Relaxed crystal structures

CuCrS2 (R3m), relaxed in r2SCAN:
{"group": "R3m", "cell": {"a": 3.512, "c": 18.345}, "sites": [["Cu", "3a", 0, 0, 0], ["Cr", "3a", 0, 0, 0.1466], ["S", "3a", 0, 0, 0.4007], ["S", "3a", 0, 0, 0.8807]]}

CuCrS2 (R3m), relaxed in PBE0:
{"group": "R3m", "cell": {"a": 3.512, "c": 18.557}, "sites": [["Cu", "3a", 0, 0, 0], ["Cr", "3a", 0, 0, 0.1474], ["S", "3a", 0, 0, 0.4046], ["S", "3a", 0, 0, 0.8807]]}
